Crystal record: Ag2MnPbS4 (I-42m)

This crystal was built from Ag2HgSnTe4 (I-42m; itself a constructed crystal) by replacing Sn by Pb, then replacing Hg by Mn, then replacing Te by S.

We optimised the atoms and lattice with plane-wave r2SCAN in our DFT code, keeping the symmetry. For comparison we relaxed it with PBEsol (our DFT code) and the machine-learned potential PET-OMat-S.

Computing times, on virtual CPUs of a shared AMD EPYC server
Method | k-points | One run
r2SCAN (our DFT code) | 7×7×7 | 3.2 min on 1 CPU
PBEsol (our DFT code) | 7×7×7 | 97 s on 1 CPU
r2SCAN-L (VASP) | 7×7×7 | not given
HSE06 (our DFT code) | 6×6×6 | 2.9 min on 12 CPUs
PET-OMat-S | n/a | under 1 s on 1 CPU
PBEsol+DMFT (w2dynamics) | 6×6×6 | not given
One run is the wall time to compute the 8-atom cell from scratch, at fixed geometry with those k-points, plus any analysis of its bands, orbitals and charges, which differs between methods. DMFT's k-points and times are for primitive cells, which can have fewer atoms, and one run covers its bands and all the iterations of its loop.

r2SCAN tends to overstate a metal's moments. The formation energy's elemental references include antiferromagnetic fcc Mn and the S8 molecule. The density of states is a broadened average over interpolated bands, and can be 20% or more from the value at the Fermi level itself. Bulk Ag2MnPbS4 was computed with parallel spins. At its relaxed geometry under PBEsol, the lower of two antiparallel starts ends about 120 meV per magnetic atom higher, and no other order was tried. That test may not hold for r2SCAN, which finds much larger moments.

Property | Method and value
Formation energy (eV/atom) | r2SCAN gives −0.429, PBEsol gives −0.274, PET-OMat-S gives −0.295
Spin moment per atom (μB) | r2SCAN gives 0.38, PBEsol gives 0.38
Volume per atom (Å³) | r2SCAN gives 24.11, PBEsol gives 22.82, PET-OMat-S gives 24.18
Density of states at E_F (states/eV per atom) | r2SCAN gives 0.42, PBEsol gives 0.37

It has no band gap in r2SCAN. The hybrid HSE06 in our DFT code disagrees on the spin moment per atom, giving 0.62 μB. Dynamical mean-field theory (PBEsol+DMFT in w2dynamics; U = 6 eV and J = 0.76 eV on Mn d; a static U of 3 eV on S p) describes the paramagnet at 600 K. Such results depend on U and J, and some true Mott insulators stay metals. The paramagnet is a bad metal, in which d electrons of Mn scatter too strongly to form quasiparticles, so it has no mass enhancement. It has unscreened d moments of up to 3.8 μB.

At 0 K, r2SCAN finds no imaginary vibration at the zone centre, though PBEsol finds almost no stiffness against one strain.

The crystal is tetragonal (I-42m). Its primitive cell in fractional coordinates:
a, b, c = 6.928, 6.928, 6.928 Å; α, β, γ = 129.53°, 129.53°, 74.16°
Ag 0.25 0.75 0.5
Ag 0.75 0.25 0.5
Pb 0.5 0.5 0
S 0.0897 0.6584 0
S 0.3416 0.3416 0.4313
S 0.6584 0.0897 0
S 0.9103 0.9103 0.5687
Mn 0 0 0